Relaxed structures: R-3m LiCoO2(10-14) on Fd-3m Si(111)

5 cells of LiCoO2(10-14) on 6 of Si(111), with [04-4-1] along [10-1]; the film is strained by +0.4% and −3.5% in the plane and +1.3% along its normal. The learned potential PET-MAD placed the film on the substrate, for up to three pairs of terminations. DFT then relaxed up to 6 Å on each side of the interface, with the rest of the substrate held and the rest of the film rigid, and the same atoms of each slab alone.

The interface (45 Co, 6 H, 45 Li, 90 O and 96 Si atoms), relaxed in r2SCAN+rVV10:
282
Lattice="-7.6806 0 0 1.9202 -9.9774 0 0 0 56" pbc="T T F"
H -5.749 -9.972 6.715
H -1.909 -9.972 6.715
H -3.829 -6.646 6.715
H 0.012 -6.646 6.715
H -5.749 -3.32 6.715
H -1.909 -3.32 6.715
Si -5.752 -9.973 8.208
Si -1.912 -9.973 8.208
Si -3.832 -6.648 8.208
Si 0.009 -6.648 8.208
Si -5.752 -3.322 8.208
Si -1.912 -3.322 8.208
Si -3.833 -8.866 8.965
Si 0.008 -8.866 8.965
Si -5.753 -5.54 8.965
Si -1.913 -5.54 8.965
Si -3.833 -2.215 8.965
Si 0.008 -2.215 8.965
Si -3.831 -8.865 11.314
Si 0.009 -8.865 11.314
Si -5.751 -5.539 11.314
Si -1.911 -5.539 11.314
Si -3.831 -2.214 11.314
Si 0.009 -2.214 11.314
Si -5.751 -7.757 12.093
Si -1.911 -7.757 12.093
Si -3.831 -4.431 12.093
Si 0.01 -4.431 12.093
Si -5.751 -1.106 12.093
Si -1.911 -1.106 12.093
Si -5.76 -7.76 14.44
Si -1.92 -7.76 14.44
Si -3.84 -4.434 14.44
Si 0 -4.434 14.44
Si -5.76 -1.109 14.44
Si -1.92 -1.109 14.44
Si -3.84 -6.652 15.224
Si 0 -6.652 15.224
Si -5.76 -3.326 15.224
Si -1.92 -3.326 15.224
Si -3.84 0 15.224
Si 0 0 15.224
Si -3.84 -6.652 17.576
Si 0 -6.652 17.576
Si -5.76 -3.326 17.576
Si -1.92 -3.326 17.576
Si -3.84 0 17.576
Si 0 0 17.576
Si -3.84 -8.869 18.359
Si 0 -8.869 18.359
Si -5.76 -5.543 18.359
Si -1.92 -5.543 18.359
Si -3.84 -2.217 18.359
Si 0 -2.217 18.359
Si -3.84 -8.869 20.711
Si 0 -8.869 20.711
Si -5.76 -5.543 20.711
Si -1.92 -5.543 20.711
Si -3.84 -2.217 20.711
Si 0 -2.217 20.711
Si -5.76 -7.76 21.495
Si -1.92 -7.76 21.495
Si -3.84 -4.434 21.495
Si 0 -4.434 21.495
Si -5.76 -1.109 21.495
Si -1.92 -1.109 21.495
Si -5.76 -7.76 23.847
Si -1.92 -7.76 23.847
Si -3.84 -4.434 23.847
Si 0 -4.434 23.847
Si -5.76 -1.109 23.847
Si -1.92 -1.109 23.847
Si -3.84 -6.652 24.631
Si 0 -6.652 24.631
Si -5.76 -3.326 24.631
Si -1.92 -3.326 24.631
Si -3.84 0 24.631
Si 0 0 24.631
Si -3.826 -6.662 26.958
Si -0.087 -6.647 26.971
Si -5.78 -3.268 26.97
Si -1.928 -3.348 27.043
Si -7.655 -0.023 26.981
Si -3.807 -0.034 27.007
Si -5.793 -5.532 27.5
Si -3.81 -8.878 27.738
Si 0.046 -8.865 27.731
Si -1.988 -5.559 27.922
Si -3.846 -2.243 27.861
Si -0.018 -2.208 27.861
Si -5.937 -5.532 29.749
Si -3.815 -8.846 30.1
Si 0.181 -8.838 30.065
Si 0.044 -2.264 30.26
Si -3.807 -2.239 30.277
Si -2.128 -5.628 30.366
Si -5.641 -7.546 30.804
Si -0.069 -4.547 30.81
Si -1.795 -7.975 30.939
Si -4.277 -4.51 30.961
Si -5.695 -1.032 30.962
Si -1.836 -1.027 31
O -1.588 -8.626 32.54
O -5.038 -4.729 32.499
O -5.413 -0.704 32.65
O -1.518 -0.787 32.702
Co -3.438 -0.718 32.804
Co -5.321 -6.762 32.904
Co -3.463 -8.658 32.99
Co 0.468 -4.675 32.96
O -3.439 -6.822 33.054
O 0.441 -2.782 33.088
Co -1.425 -2.718 33.099
Li 0.405 -8.587 33.159
O 0.503 -6.565 33.206
Li -5.319 -2.817 33.229
O -3.335 -2.574 33.221
O -5.312 -8.603 33.278
Li -1.484 -6.594 33.267
O -1.365 -4.58 33.307
Li -7.309 -0.799 33.274
Li -3.309 -4.84 33.362
O -3.392 -8.773 34.938
O -1.484 -2.693 35.028
O -3.43 -0.7 35.033
Co -5.281 -8.609 35.134
O -5.313 -6.7 35.107
Li -3.399 -6.686 35.107
Co 0.497 -6.612 35.126
O 0.482 -4.726 35.132
Li 0.492 -2.726 35.103
Co -3.351 -2.603 35.117
Co -5.277 -0.644 35.144
O 0.503 -8.543 35.224
O -1.408 -6.526 35.247
Co -1.402 -4.609 35.171
O -3.316 -4.522 35.247
O -5.235 -2.554 35.231
Li -1.499 -0.65 35.239
O -7.186 -0.556 35.219
Li -1.467 -8.672 35.256
Li -5.302 -4.728 35.297
O -5.33 -0.7 37.012
O -5.318 -8.694 37.065
O 0.436 -6.702 37.067
Li -5.286 -6.62 37.132
O -1.48 -4.689 37.088
Li 0.48 -4.62 37.144
O -3.398 -2.688 37.059
Co -7.206 -0.617 37.147
Li -3.384 -8.573 37.202
Co 0.476 -8.594 37.153
Co -1.44 -6.595 37.158
Co -3.357 -4.597 37.16
Co -5.281 -2.606 37.151
Li -1.441 -2.627 37.179
Li -3.36 -0.633 37.157
O -1.416 -8.508 37.255
O -3.325 -6.506 37.261
O -5.239 -4.501 37.27
O -7.165 -2.517 37.258
O -1.405 -0.528 37.259
O 0.441 -8.656 39.07
O -1.479 -6.66 39.07
O -3.399 -4.665 39.07
O -5.319 -2.669 39.07
O -7.239 -0.674 39.07
Li -5.282 -8.566 39.171
Co -1.442 -8.566 39.168
Co -3.362 -6.57 39.168
Li 0.478 -6.571 39.171
Co -5.282 -4.575 39.168
Li -1.442 -4.575 39.171
Li -3.362 -2.58 39.171
Co 0.478 -2.579 39.168
Li -5.282 -0.584 39.171
Co -1.442 -0.584 39.168
O -3.325 -8.475 39.266
O -5.245 -6.48 39.266
O 0.516 -4.484 39.266
O -1.405 -2.489 39.266
O -3.325 -0.493 39.266
O -1.467 -8.643 41.084
O -3.387 -6.648 41.084
O -5.308 -4.653 41.084
O 0.453 -2.657 41.084
O -1.467 -0.662 41.084
Co -3.35 -8.553 41.183
Li 0.49 -8.554 41.186
Co -5.27 -6.558 41.183
Li -1.43 -6.559 41.186
Li -3.35 -4.563 41.186
Co 0.49 -4.562 41.183
Li -5.27 -2.568 41.186
Co -1.43 -2.567 41.183
Li -7.191 -0.572 41.186
Co -3.35 -0.572 41.183
O -5.233 -8.463 41.281
O 0.527 -6.467 41.281
O -1.393 -4.472 41.281
O -3.313 -2.476 41.281
O -5.233 -0.481 41.281
O -3.376 -8.631 43.099
O -5.296 -6.636 43.099
O 0.465 -4.64 43.099
O -1.455 -2.645 43.099
O -3.376 -0.649 43.099
Co -5.258 -8.541 43.197
Li -1.418 -8.542 43.2
Li -3.338 -6.546 43.2
Co 0.502 -6.546 43.197
Li -5.259 -4.551 43.2
Co -1.418 -4.55 43.197
Li -7.179 -2.555 43.2
Co -3.338 -2.555 43.197
Co -5.258 -0.559 43.197
Li -1.418 -0.56 43.2
O 0.539 -8.45 43.295
O -1.381 -6.455 43.295
O -3.301 -4.46 43.295
O -5.221 -2.464 43.295
O -7.141 -0.469 43.295
O -5.284 -8.619 45.114
O 0.477 -6.623 45.114
O -1.444 -4.628 45.114
O -3.364 -2.632 45.114
O -5.284 -0.637 45.114
Li -3.327 -8.529 45.215
Co 0.514 -8.529 45.212
Li -5.247 -6.534 45.215
Co -1.406 -6.533 45.212
Co -3.326 -4.538 45.212
Li 0.514 -4.538 45.215
Co -5.246 -2.542 45.212
Li -1.406 -2.543 45.215
Co -7.167 -0.547 45.212
Li -3.326 -0.547 45.215
O -1.369 -8.438 45.31
O -3.289 -6.443 45.31
O -5.209 -4.447 45.31
O -7.129 -2.452 45.31
O -1.369 -0.456 45.31
O 0.479 -8.587 47.121
O -1.441 -6.592 47.121
O -3.362 -4.596 47.121
O -5.282 -2.601 47.121
O -7.202 -0.605 47.121
Co -1.397 -8.489 47.24
Co -3.317 -6.494 47.24
Co -5.237 -4.498 47.24
Co -7.157 -2.503 47.24
Co -1.397 -0.507 47.24
Li -5.264 -8.528 47.294
Li 0.496 -6.532 47.294
Li -1.424 -4.537 47.294
Li -3.344 -2.541 47.294
Li -5.264 -0.546 47.294
O -3.273 -8.389 47.374
O -5.193 -6.394 47.374
O 0.567 -4.398 47.374
O -1.353 -2.403 47.374
O -3.273 -0.407 47.374
Co -3.337 -8.479 49.203
O -1.43 -8.55 49.165
O -3.35 -6.554 49.165
Co -5.257 -6.484 49.203
O -5.271 -4.559 49.165
Co 0.504 -4.488 49.203
O 0.49 -2.563 49.165
Co -1.416 -2.493 49.203
O -1.43 -0.568 49.165
Co -3.337 -0.498 49.203
Li 0.556 -8.426 49.34
O -5.18 -8.343 49.333
Li -1.364 -6.431 49.34
O 0.58 -6.348 49.333
Li -3.284 -4.435 49.34
O -1.34 -4.353 49.333
Li -5.204 -2.44 49.34
O -3.26 -2.357 49.333
Li -7.124 -0.444 49.34
O -5.18 -0.361 49.333

The strained slab of R-3m LiCoO2(10-14) alone (45 Co, 45 Li and 90 O atoms), relaxed in r2SCAN+rVV10:
180
Lattice="-7.6806 0 0 1.9202 -9.9774 0 0 0 30.24" pbc="T T F"
O -1.506 -8.78 6.981
Li 0.441 -8.702 7.009
O -3.426 -6.785 6.981
Li -1.479 -6.707 7.01
O -5.346 -4.789 6.981
Li -3.399 -4.712 7.01
O 0.414 -2.794 6.981
Li -5.319 -2.717 7.009
O -1.506 -0.798 6.981
Li -7.239 -0.721 7.009
Co -3.345 -8.642 7.106
Co -5.265 -6.647 7.106
Co 0.495 -4.651 7.106
Co -1.425 -2.656 7.105
Co -3.345 -0.66 7.105
O -5.252 -8.57 7.152
O 0.508 -6.575 7.152
O -1.412 -4.579 7.152
O -3.332 -2.584 7.152
O -5.252 -0.588 7.152
O -3.416 -8.737 8.944
O -5.336 -6.741 8.944
O 0.424 -4.746 8.944
O -1.496 -2.75 8.944
O -3.416 -0.755 8.944
Li -1.432 -8.604 9.016
Li -3.353 -6.609 9.017
Li -5.273 -4.613 9.017
Li 0.488 -2.617 9.016
Li -1.432 -0.622 9.016
Co -5.29 -8.636 9.065
Co 0.47 -6.64 9.065
Co -1.45 -4.645 9.065
Co -3.37 -2.649 9.065
Co -5.29 -0.654 9.065
O 0.512 -8.541 9.184
O -1.408 -6.546 9.184
O -3.328 -4.55 9.184
O -5.248 -2.555 9.184
O -7.168 -0.559 9.184
O -5.321 -8.688 10.989
O 0.439 -6.692 10.989
O -1.481 -4.697 10.989
O -3.401 -2.701 10.989
O -5.321 -0.706 10.989
Li -3.369 -8.6 11.119
Co 0.474 -8.599 11.09
Li -5.289 -6.605 11.119
Co -1.446 -6.604 11.09
Co -3.366 -4.609 11.09
Li 0.471 -4.609 11.119
Co -5.286 -2.613 11.09
Li -1.449 -2.614 11.119
Co -7.207 -0.618 11.09
Li -3.369 -0.619 11.119
O -1.411 -8.509 11.191
O -3.331 -6.514 11.191
O -5.251 -4.518 11.191
O -7.171 -2.523 11.191
O -1.411 -0.527 11.191
O 0.439 -8.659 13.007
O -1.482 -6.663 13.007
O -3.402 -4.668 13.007
O -5.322 -2.672 13.007
O -7.242 -0.677 13.007
Li -5.285 -8.569 13.108
Co -1.444 -8.569 13.105
Co -3.364 -6.573 13.105
Li 0.476 -6.574 13.108
Co -5.284 -4.578 13.105
Li -1.444 -4.578 13.108
Li -3.364 -2.583 13.108
Co 0.476 -2.582 13.105
Li -5.285 -0.587 13.108
Co -1.444 -0.587 13.105
O -3.327 -8.478 13.203
O -5.247 -6.482 13.203
O 0.513 -4.487 13.203
O -1.407 -2.492 13.203
O -3.327 -0.496 13.203
O -1.47 -8.646 15.022
O -3.39 -6.651 15.022
O -5.31 -4.655 15.022
O 0.45 -2.66 15.022
O -1.47 -0.664 15.022
Co -3.352 -8.556 15.12
Li 0.488 -8.557 15.123
Co -5.272 -6.561 15.12
Li -1.432 -6.561 15.123
Li -3.353 -4.566 15.123
Co 0.488 -4.565 15.12
Li -5.273 -2.571 15.123
Co -1.432 -2.57 15.12
Li -7.193 -0.575 15.123
Co -3.352 -0.574 15.12
O -5.235 -8.466 15.218
O 0.525 -6.47 15.218
O -1.395 -4.475 15.218
O -3.315 -2.479 15.218
O -5.235 -0.484 15.218
O -3.378 -8.634 17.036
O -5.298 -6.639 17.036
O 0.462 -4.643 17.036
O -1.458 -2.648 17.036
O -3.378 -0.652 17.036
Co -5.261 -8.544 17.135
Li -1.421 -8.545 17.138
Li -3.341 -6.549 17.138
Co 0.5 -6.548 17.135
Li -5.261 -4.554 17.138
Co -1.42 -4.553 17.135
Li -7.181 -2.558 17.138
Co -3.341 -2.558 17.135
Co -5.261 -0.562 17.135
Li -1.421 -0.563 17.138
O 0.537 -8.453 17.233
O -1.383 -6.458 17.233
O -3.303 -4.462 17.233
O -5.224 -2.467 17.233
O -7.144 -0.471 17.233
O -5.286 -8.622 19.051
Co 0.512 -8.532 19.149
O 0.474 -6.626 19.051
Co -1.409 -6.536 19.149
O -1.446 -4.631 19.051
Co -3.329 -4.541 19.149
O -3.366 -2.635 19.051
Co -5.249 -2.545 19.149
O -5.286 -0.64 19.051
Co -7.169 -0.55 19.149
Li -3.329 -8.532 19.152
O -1.371 -8.441 19.247
Li -5.249 -6.537 19.152
O -3.292 -6.446 19.247
O -5.212 -4.45 19.247
Li 0.511 -4.541 19.152
O -7.132 -2.455 19.247
Li -1.409 -2.546 19.152
Li -3.329 -0.55 19.152
O -1.371 -0.459 19.247
O 0.476 -8.59 21.058
O -1.444 -6.595 21.058
O -3.364 -4.599 21.058
O -5.284 -2.604 21.058
O -7.204 -0.608 21.058
Li -5.267 -8.531 21.231
Co -1.399 -8.492 21.177
Co -3.319 -6.497 21.177
Li 0.494 -6.535 21.231
Co -5.239 -4.501 21.177
Li -1.426 -4.54 21.231
Co -7.16 -2.506 21.177
Li -3.347 -2.544 21.231
Li -5.267 -0.549 21.231
Co -1.399 -0.51 21.177
O -3.275 -8.392 21.311
O -5.196 -6.397 21.311
O 0.565 -4.401 21.311
O -1.355 -2.406 21.311
O -3.275 -0.41 21.311
O -1.433 -8.552 23.103
Co -3.339 -8.482 23.14
O -3.353 -6.557 23.103
Co -5.259 -6.487 23.14
O -5.273 -4.561 23.103
Co 0.501 -4.491 23.14
O 0.487 -2.566 23.103
Co -1.419 -2.496 23.14
O -1.433 -0.57 23.103
Co -3.339 -0.5 23.14
Li 0.554 -8.429 23.278
O -5.183 -8.346 23.27
Li -1.366 -6.434 23.278
O 0.578 -6.351 23.27
Li -3.286 -4.438 23.278
O -1.342 -4.355 23.27
Li -5.206 -2.443 23.278
O -3.263 -2.36 23.27
Li -7.127 -0.447 23.278
O -5.183 -0.364 23.27
